Relaxed structures from a DFT study of the aqueous equilibrium [Ga(C2H6O7P2)(OH)(H2O)3] ⇌ [Ga(C2H5O7P2)(OH)(H2O)2]⁻ + H2O + H⁺; ligand, in any protonation state: 1-hydroxyethane-1,1-diphosphonate

They can include metastable forms and fragments. Learned potentials proposed many of the starting structures.

A dissolved species (2 C, 1 Ga, 13 H, 11 O and 2 P atoms, singlet), relaxed in B3LYP-D4 in a continuum of water:
29
pbc="F F F"
Ga -1.628 0.196 -0.048
O -0.474 -0.54 1.36
P 0.638 -1.58 1.098
O 0.06 -2.622 0.056
O 1.178 -2.257 2.308
C 2 -0.661 0.202
C 3.128 -0.29 1.167
O 2.468 -1.531 -0.834
P 1.306 0.87 -0.581
O -0.054 0.521 -1.206
O 1.274 2.027 0.371
O 2.314 1.231 -1.767
H 3.898 0.296 0.641
H 2.752 0.307 2.009
H 3.588 -1.206 1.563
O -2.06 -1.504 -0.78
O -3.281 0.094 1.165
O -1.333 2.011 0.87
O -2.78 1.263 -1.405
H -0.812 -2.278 -0.385
H 3.334 -1.214 -1.137
H 2.335 0.593 -2.502
H -2.143 -1.463 -1.744
H -3.687 0.932 1.444
H -4 -0.46 0.815
H -1.801 2.749 0.445
H -0.355 2.214 0.796
H -2.288 1.507 -2.209
H -3.577 0.796 -1.71

A dissolved species (2 C, 1 Ga, 15 H, 12 O and 2 P atoms, singlet), relaxed in B3LYP-D4 in a continuum of water:
32
pbc="F F F"
Ga 0.263 1.274 1.683
O -1.504 0.977 -1.32
P -0.76 0.108 -2.322
O -1.852 -0.498 -3.347
O 0.321 0.733 -3.136
C -0.079 -1.394 -1.457
C 0.311 -2.467 -2.477
O -1.058 -1.992 -0.594
P 1.418 -0.929 -0.455
O 1.181 0.424 0.22
O 2.691 -1.016 -1.214
O 1.38 -2.033 0.736
H 1.006 -2.067 -3.226
H 0.793 -3.316 -1.97
H -0.591 -2.831 -2.987
O -0.467 2.166 3.142
O -1.479 0.271 1.153
O 0.858 -0.304 2.863
O -0.213 2.697 0.256
O 2.084 2.183 2.059
H -2.7 -0.733 -2.933
H -1.338 -1.373 0.107
H 0.586 -2.603 0.695
H -1.362 2.479 2.951
H -1.712 0.566 0.215
H -2.244 0.444 1.726
H 0.2 -0.58 3.523
H 1.072 -1.096 2.32
H -0.681 2.219 -0.487
H -0.827 3.379 0.575
H 2.022 3.088 2.408
H 2.68 2.223 1.292

A dissolved species (2 C, 1 Ga, 13 H, 11 O and 2 P atoms, singlet), relaxed in B3LYP-D4 in a continuum of water:
29
pbc="F F F"
Ga -0.826 0.712 -0.845
O 1.899 1.117 2.538
P 0.684 0.04 2.604
O -0.631 0.797 2.666
O 1.005 -0.885 3.734
C 0.815 -0.778 0.939
C 2.097 -1.611 0.854
O 0.829 0.253 -0.04
P -0.683 -1.815 0.619
O -1.691 -0.812 0.024
O -1.129 -2.66 1.755
O -0.316 -2.695 -0.693
H 2.077 -2.458 1.555
H 2.219 -2 -0.168
H 2.969 -0.984 1.091
O -0.517 -0.494 -2.528
O -2.54 1.203 -1.828
O -1.477 1.958 0.585
O 0.089 2.251 -1.822
H 1.789 1.765 1.822
H 0.252 -3.468 -0.538
H 0.252 -0.232 -3.062
H -0.341 -1.413 -2.233
H -2.529 1.089 -2.794
H -2.892 2.093 -1.653
H -1.15 1.556 1.48
H -1.109 2.855 0.526
H -0.207 2.433 -2.731
H 1.06 2.18 -1.857

A dissolved species (2 C, 1 Ga, 13 H, 11 O and 2 P atoms, singlet), relaxed in B3LYP-D4 in a continuum of water:
29
pbc="F F F"
Ga -1.569 -0.042 -0.187
O -0.142 -0.022 1.191
P 1.116 0.843 1.019
O 1.998 0.708 2.341
O 0.822 2.276 0.676
C 2.18 0.084 -0.283
C 3.046 -1.055 0.256
O 3.069 1.092 -0.773
P 1.092 -0.538 -1.685
O -0.246 0.235 -1.607
O 1.832 -0.406 -2.968
O 0.76 -2.051 -1.348
H 3.579 -1.547 -0.572
H 3.787 -0.651 0.959
H 2.437 -1.807 0.774
O -1.597 -1.931 -0.405
O -2.963 -0.026 1.351
O -1.687 2.005 -0.099
O -3.134 0.141 -1.503
H 1.713 1.276 3.079
H 2.565 1.887 -1.01
H -0.185 -2.149 -0.935
H -1.714 -2.385 0.443
H -2.567 -0.174 2.227
H -3.674 -0.685 1.262
H -0.779 2.325 0.184
H -2.315 2.334 0.565
H -3.723 0.907 -1.392
H -3.706 -0.644 -1.559

A dissolved species with 12 outer waters (2 C, 1 Ga, 37 H, 23 O and 2 P atoms, singlet), relaxed in B3LYP-D4 in a continuum of water:
65
pbc="F F F"
Ga -1.872 0.095 0.072
O -0.819 -0.305 1.726
P 0.376 -1.286 1.778
O -0.025 -2.555 0.931
O 0.806 -1.664 3.157
C 1.791 -0.479 0.863
C 2.77 0.169 1.846
O 2.422 -1.525 0.126
P 1.124 0.793 -0.312
O -0.179 0.26 -0.916
O 0.983 2.127 0.38
O 2.167 0.907 -1.491
H 3.554 0.715 1.298
H 2.259 0.874 2.512
H 3.244 -0.612 2.455
O -2.06 -1.792 -0.329
O -3.637 0.166 0.994
O -1.741 2.066 0.605
O -2.786 0.641 -1.694
H -0.856 -2.362 0.332
H 3.298 -1.23 -0.243
H 1.909 0.38 -2.315
H -2.046 -1.955 -1.283
H -3.681 0.712 1.841
H -3.992 -0.742 1.188
H -2.118 2.68 -0.079
H -0.78 2.287 0.652
H -2.263 0.346 -2.511
H -3.682 0.276 -1.788
O -1.11 1.434 3.842
H -0.486 2.151 3.582
H -0.981 0.762 3.136
O 1.287 -0.511 -3.511
H 1.321 -1.412 -3.089
H 1.818 -0.57 -4.32
O 4.79 -1.061 -1.067
H 4.779 -0.2 -1.512
H 4.634 -1.723 -1.786
O 4.134 -3.029 -2.88
H 4.199 -2.786 -3.816
H 3.169 -3.053 -2.688
O -1.459 -0.124 -3.811
H -1.591 0.472 -4.564
H -0.48 -0.213 -3.716
O 0.824 3.215 2.907
H 0.952 2.818 2.015
H 0.532 4.123 2.734
O -3.735 1.587 3.21
H -2.782 1.655 3.488
H -4.013 2.495 3.017
O -2.611 3.441 -1.532
H -3.415 3.982 -1.536
H -2.869 2.562 -1.877
O 2.902 -3.396 3.567
H 2.139 -2.791 3.406
H 2.513 -4.282 3.578
O -4.164 -2.467 1.188
H -4.933 -2.767 0.682
H -3.414 -2.43 0.537
O 1.493 -2.763 -2.076
H 1.681 -2.354 -1.192
H 0.774 -3.398 -1.942
O 0.185 4.175 -1.433
H -0.764 3.968 -1.53
H 0.513 3.499 -0.805

A dissolved species (2 C, 1 Ga, 8 H, 9 O and 2 P atoms, charge -1, singlet), relaxed in B3LYP-D4 in a continuum of water:
22
pbc="F F F"
Ga 1.351 1.874 0.173
O 1.153 0.845 -1.406
P 0.168 -0.304 -1.738
O 1.032 -1.637 -1.905
O -0.664 -0.091 -2.946
C -0.83 -0.588 -0.192
C -1.712 -1.828 -0.357
O -1.696 0.515 0.061
P 0.378 -0.845 1.193
O -0.45 -1.242 2.494
O 1.034 0.522 1.478
O 1.301 -1.962 0.841
H -2.378 -1.693 -1.222
H -2.328 -1.96 0.543
H -1.111 -2.733 -0.511
O 3.015 2.544 0.42
O -0.216 2.843 0.123
H 3.102 3.443 0.071
H -0.356 3.378 0.919
H 1.397 -1.945 -1.039
H -0.966 -0.52 2.896
H -1.224 1.385 0.103

A dissolved species (2 C, 1 Ga, 10 H, 10 O and 2 P atoms, charge -1, singlet), relaxed in B3LYP-D4 in a continuum of water:
25
pbc="F F F"
Ga 0.134 1.924 -1.653
O -2.01 -0.244 2.189
P -1.518 -1.091 1.045
O -1.816 -2.648 1.323
O -2.074 -0.837 -0.332
C 0.337 -0.979 1.02
C 0.933 -1.585 -0.25
O 0.77 -1.7 2.184
P 0.835 0.788 1.252
O 0.093 1.623 0.187
O 2.312 0.95 1.309
O 0.177 1.193 2.646
H 2.032 -1.556 -0.195
H 0.616 -1.042 -1.148
H 0.614 -2.633 -0.345
O -0.523 3.614 -1.852
O -1.219 0.628 -2.186
O 1.648 1.363 -2.508
H -1.624 -2.93 2.234
H 1.741 -1.744 2.18
H -0.747 0.811 2.693
H -0.443 3.928 -2.766
H -1.554 0.016 -1.415
H -0.963 0.052 -2.926
H 2.25 2.1 -2.687

A dissolved species (2 C, 1 Ga, 8 H, 9 O and 2 P atoms, charge -1, singlet), relaxed in B3LYP-D4 in a continuum of water:
22
pbc="F F F"
Ga 1.184 -1.642 -0.428
O -0.161 -0.914 -1.501
P -1.275 0.114 -1.143
O -2.358 -0.621 -0.233
O -1.928 0.713 -2.332
C -0.488 1.341 -0.011
C 0.528 2.194 -0.775
O -1.571 2.141 0.486
P 0.299 0.461 1.435
O 1.543 -0.285 0.794
O -0.704 -0.61 1.89
O 0.729 1.47 2.449
H 1.314 1.574 -1.226
H 0.02 2.757 -1.572
H 1.003 2.911 -0.088
O 2.441 -2.485 -1.397
O 0.215 -2.784 0.848
H -1.981 -0.775 0.677
H -1.204 2.819 1.077
H 3.115 -2.902 -0.838
H -0.271 -2.092 1.417
H -0.449 -3.387 0.472

A dissolved species (2 C, 1 Ga, 8 H, 9 O and 2 P atoms, charge -1, singlet), relaxed in B3LYP-D4 in a continuum of water:
22
pbc="F F F"
Ga -0.85 1.667 -1.226
O -1.13 1.313 0.615
P -0.839 0.135 1.568
O -2.027 -0.931 1.436
O -0.677 0.51 2.994
C 0.63 -0.755 0.865
C 1.886 0.103 1.001
O 0.851 -1.97 1.586
P 0.251 -1.168 -0.898
O 0.205 0.15 -1.687
O -0.982 -2.012 -0.918
O 1.53 -1.899 -1.5
H 2.747 -0.424 0.567
H 2.088 0.296 2.064
H 1.765 1.065 0.485
O 0.151 3.192 -1.285
O -2.386 1.504 -2.201
H -2 -1.409 0.571
H 0.071 -2.546 1.528
H 1.615 -2.837 -1.254
H -0.003 3.688 -2.102
H -2.895 2.329 -2.21

A dissolved species (2 C, 1 Ga, 10 H, 10 O and 2 P atoms, charge -1, singlet), relaxed in B3LYP-D4 in a continuum of water:
25
pbc="F F F"
Ga -0.018 -0.917 -1.807
O 1.356 -0.958 -0.5
P 1.463 -0.261 0.879
O 2.175 1.149 0.672
O 2.189 -1.055 1.903
C -0.258 0.203 1.379
C -0.236 0.969 2.702
O -0.96 -1.049 1.532
P -1.056 1.23 0.024
O -1.378 0.175 -1.1
O 0.04 2.172 -0.489
O -2.314 1.858 0.539
H 0.26 1.943 2.587
H 0.293 0.392 3.475
H -1.269 1.147 3.038
O 0.89 0.799 -2.623
O 0.024 -1.893 -3.344
O -0.992 -2.482 -0.818
H 1.547 1.754 0.177
H -1.84 -0.876 1.906
H 0.661 1.509 -1.957
H 0.499 1.08 -3.467
H 0.494 -1.426 -4.05
H -1.087 -2.155 0.112
H -0.482 -3.307 -0.768

A dissolved species (2 C, 1 Ga, 12 H, 11 O and 2 P atoms, charge -1, singlet), relaxed in B3LYP-D4 in a continuum of water:
28
pbc="F F F"
Ga -0.703 -0.361 -1.605
O -0.881 1.226 -0.425
P -0.738 1.275 1.099
O -1.736 0.095 1.603
O -1.078 2.575 1.743
C 0.959 0.728 1.581
C 0.999 0.401 3.074
O 1.812 1.863 1.333
P 1.592 -0.695 0.518
O 0.365 -1.259 -0.266
O 2.209 -1.756 1.384
O 2.541 0.015 -0.459
H 0.649 1.261 3.665
H 2.03 0.165 3.372
H 0.365 -0.466 3.307
O -0.47 -2.134 -2.707
O -1.799 0.249 -2.992
O 1.021 0.362 -2.485
O -2.326 -1.322 -0.646
H -2.219 1.081 -2.735
H 0.938 1.295 -2.739
H -0.452 -2.008 -3.671
H -3.171 -1.061 -1.049
H 2.321 1.643 0.525
H -2.352 -0.984 0.278
H 1.742 0.312 -1.765
H -1.966 0.112 2.547
H 0.347 -2.609 -2.482

A dissolved species (2 C, 1 Ga, 12 H, 11 O and 2 P atoms, charge -1, singlet), relaxed in B3LYP-D4 in a continuum of water:
28
pbc="F F F"
Ga -0.779 -0.248 -1.508
O -1.088 1.187 -0.196
P -0.809 1.14 1.317
O -1.597 -0.118 1.952
O -1.234 2.357 2.063
C 0.975 0.757 1.569
C 1.3 0.665 3.061
O 1.686 1.871 0.995
P 1.469 -0.811 0.638
O 0.185 -1.248 -0.15
O 1.893 -1.885 1.595
O 2.531 -0.305 -0.344
H 0.72 -0.131 3.548
H 1.07 1.62 3.556
H 2.37 0.447 3.197
O -0.491 -1.944 -2.712
O -1.736 0.51 -2.926
O 1.002 0.489 -2.255
O -2.506 -1.314 -0.839
H -2.347 1.183 -2.592
H 0.995 1.457 -2.335
H -0.429 -1.749 -3.662
H -3.136 -1.444 -1.568
H 2.277 1.494 0.313
H -3 -0.827 -0.157
H 1.736 0.253 -1.594
H -1.37 -0.963 1.521
H 0.314 -2.441 -2.486

A dissolved species (2 C, 1 Ga, 12 H, 11 O and 2 P atoms, charge -1, singlet), relaxed in B3LYP-D4 in a continuum of water:
28
pbc="F F F"
Ga 0.85 1.234 0.261
O 0.752 -0.043 -1.26
P -0.576 -0.607 -1.799
O -0.494 -1.295 -3.12
O -1.611 0.601 -1.837
C -1.279 -1.743 -0.503
C -0.885 -3.194 -0.774
O -2.713 -1.673 -0.582
P -0.747 -1.251 1.216
O -0.613 0.286 1.246
O -1.7 -1.828 2.209
O 0.715 -1.844 1.405
H -1.258 -3.848 0.029
H 0.205 -3.304 -0.834
H -1.324 -3.523 -1.727
O -0.395 2.425 -0.591
O 1.019 2.566 1.918
O 2.364 2.346 -0.689
O 2.232 0.15 1.029
H -2.98 -0.741 -0.639
H -1.224 1.434 -1.336
H -0.949 2.868 0.069
H 0.982 3.507 1.675
H 0.302 2.435 2.562
H 2.135 3.274 -0.867
H 3.216 2.358 -0.221
H 2.537 0.515 1.872
H 1.439 -1.106 1.289

A dissolved species (2 C, 1 Ga, 10 H, 10 O and 2 P atoms, charge -1, singlet), relaxed in B3LYP-D4 in a continuum of water:
25
pbc="F F F"
Ga 0.109 -0.186 -1.86
O -1.57 -0.394 -0.814
P -1.817 0.355 0.503
O -1.677 1.903 0.174
O -3.097 0.065 1.211
C -0.432 -0.082 1.689
C 0.401 1.143 2.075
O -1.014 -0.656 2.87
P 0.682 -1.377 0.987
O 1.121 -0.944 -0.422
O 1.797 -1.68 1.924
O -0.255 -2.659 0.739
H -0.249 1.922 2.497
H 0.922 1.559 1.201
H 1.15 0.858 2.828
O -0.057 1.681 -1.823
O -0.481 -1.248 -3.236
O 2.063 -0.036 -2.776
H -1.021 2.021 -0.598
H -1.98 -0.68 2.738
H -0.468 -3.149 1.551
H 0.79 2.144 -1.889
H 0.209 -1.388 -3.9
H 2.757 0.236 -2.152
H 2.115 0.594 -3.515

A dissolved species (2 C, 1 Ga, 10 H, 10 O and 2 P atoms, charge -1, singlet), relaxed in B3LYP-D4 in a continuum of water:
25
pbc="F F F"
Ga -1.325 -0.272 -1.403
O -0.564 -1.698 -0.339
P -0.096 -1.531 1.146
O -1.231 -0.856 1.936
O 0.447 -2.81 1.703
C 1.236 -0.194 1.113
C 2.527 -0.647 1.796
O 0.722 0.972 1.783
P 1.58 0.338 -0.616
O 0.24 0.791 -1.251
O 2.39 -0.642 -1.385
O 2.441 1.687 -0.47
H 3.261 0.173 1.804
H 2.969 -1.509 1.277
H 2.314 -0.937 2.835
O -2.111 1.458 -2.355
O -1.808 -1.319 -2.822
O -2.619 0.088 0.044
H -0.179 0.737 2.084
H 1.978 2.414 -0.018
H -3.077 1.478 -2.465
H -1.874 2.296 -1.923
H -2.16 -0.798 -3.558
H -2.174 -0.234 0.924
H -2.889 1.015 0.156

A dissolved species (2 C, 1 Ga, 8 H, 9 O and 2 P atoms, charge -1, singlet), relaxed in B3LYP-D4 in a continuum of water:
22
pbc="F F F"
Ga -1.594 -0.726 -0.224
O -1.484 0.896 0.702
P -0.059 1.484 1.066
O 0.305 2.618 0.121
O 0.051 1.766 2.533
C 1.034 0.027 0.599
C 2.386 0.045 1.286
O 0.223 -1.112 1.018
P 1.149 -0.138 -1.247
O -0.304 -0.574 -1.61
O 2.203 -1.073 -1.72
O 1.404 1.324 -1.795
H 2.959 -0.86 1.034
H 2.964 0.922 0.956
H 2.26 0.099 2.376
O -3.163 -0.089 -1.345
O -2.3 -2.302 0.332
H -3.03 0.772 -1.78
H -3.203 -2.43 0.004
H 0.704 -1.951 0.9
H 0.966 2.003 -1.167
H -3.472 -0.7 -2.038

A dissolved species with 12 outer waters (2 C, 1 Ga, 34 H, 22 O and 2 P atoms, charge -1, singlet), relaxed in B3LYP-D4 in a continuum of water:
61
pbc="F F F"
Ga -0.523 -1.301 -1.437
O 0.756 -0.41 -0.31
P 0.561 0.666 0.782
O 0.62 2.108 0.11
O 1.574 0.585 1.875
C -1.199 0.541 1.34
C -1.49 1.604 2.402
O -1.376 -0.779 1.88
P -2.315 0.771 -0.159
O -2.21 -0.606 -0.917
O -1.697 1.871 -1.013
O -3.729 0.991 0.314
H -1.385 2.617 1.993
H -0.799 1.491 3.25
H -2.519 1.483 2.768
O -0.364 0.216 -2.812
O -0.072 -2.595 -2.662
O -0.743 -2.716 0.016
H -0.215 2.241 -0.445
H -2.334 -0.906 2.126
H -0.778 1.006 -2.391
H 0.602 0.45 -3.007
H -0.015 -2.22 -3.553
H -1.009 -2.2 0.815
H 0.12 -3.174 0.256
O 0.779 -1.546 3.587
H 1.279 -0.852 3.111
H -0.102 -1.45 3.176
O 4.992 2.299 -0.182
H 4.744 1.456 0.279
H 5.764 2.071 -0.722
O 4.183 -0.026 1.023
H 3.997 -0.542 0.209
H 3.288 0.181 1.376
O 2.178 0.722 -3.277
H 2.628 0.01 -2.77
H 2.399 1.539 -2.76
O 2.315 -3.651 -2.03
H 2.598 -4.35 -2.637
H 1.427 -3.329 -2.353
O -3.971 -2.629 -0.124
H -3.34 -1.948 -0.447
H -3.429 -3.426 -0.02
O -4.062 -1.055 2.193
H -4.167 -0.241 1.652
H -4.139 -1.763 1.513
O 1.58 -3.849 0.573
H 1.502 -4.759 0.896
H 1.947 -3.921 -0.343
O 2.722 2.863 -1.659
H 2.019 2.668 -1.008
H 3.561 2.677 -1.172
O -4.35 3.496 1.134
H -4.152 2.575 0.824
H -5.101 3.786 0.594
O 3.21 -1.106 -1.393
H 3.084 -2.045 -1.654
H 2.362 -0.872 -0.958
O -2.071 4.962 0.537
H -2.896 4.463 0.752
H -2.24 5.861 0.855

A dissolved species with 12 outer waters (2 C, 1 Ga, 34 H, 22 O and 2 P atoms, charge -1, singlet), relaxed in B3LYP-D4 in a continuum of water:
61
pbc="F F F"
Ga 0.72 -0.15 -2.045
O -1.173 -0.458 -1.408
P -1.771 0.342 -0.248
O -1.671 1.874 -0.636
O -3.185 -0.002 0.12
C -0.656 0.079 1.244
C 0.102 1.361 1.598
O -1.427 -0.27 2.398
P 0.589 -1.259 0.9
O 1.334 -0.899 -0.396
O 1.528 -1.389 2.07
O -0.203 -2.584 0.611
H -0.612 2.168 1.808
H 0.754 1.676 0.773
H 0.72 1.191 2.49
O 0.384 1.688 -2.105
O 0.413 -1.16 -3.585
O 2.725 -0.019 -2.492
H -0.832 1.996 -1.23
H -2.062 -0.986 2.209
H -0.724 -3.048 1.374
H 1.182 2.256 -2.065
H 1.193 -1.683 -3.824
H 3.242 0.394 -1.747
H 2.878 0.564 -3.282
O -1.888 -2.579 -3.868
H -1.805 -3.02 -4.725
H -1.043 -2.07 -3.765
O 0.519 0.777 -5.519
H 0.419 0.027 -4.876
H 0.537 0.363 -6.395
O -0.661 -3.492 4.874
H -0.304 -2.566 4.829
H -1.344 -3.468 5.562
O -3.731 -2.079 1.777
H -3.647 -1.374 1.09
H -4.38 -1.746 2.415
O -1.631 -3.776 2.337
H -2.446 -3.232 2.25
H -1.326 -3.672 3.274
O 3.555 0.439 1.993
H 4.341 0.004 2.356
H 2.837 -0.241 2.044
O 0.313 -0.977 4.499
H -0.448 -0.598 4.013
H 0.917 -1.171 3.744
O 2.89 1.703 -4.562
H 2.053 1.424 -5.019
H 3.598 1.614 -5.217
O -3.331 4.102 1.524
H -3.657 3.203 1.767
H -3.851 4.707 2.072
O -4.212 1.543 2.16
H -3.872 0.984 1.422
H -3.683 1.268 2.924
O 4.04 1.271 -0.542
H 3.85 0.961 0.385
H 5.005 1.247 -0.631
O 2.765 3.241 -2.154
H 3.253 2.66 -1.534
H 2.92 2.841 -3.034
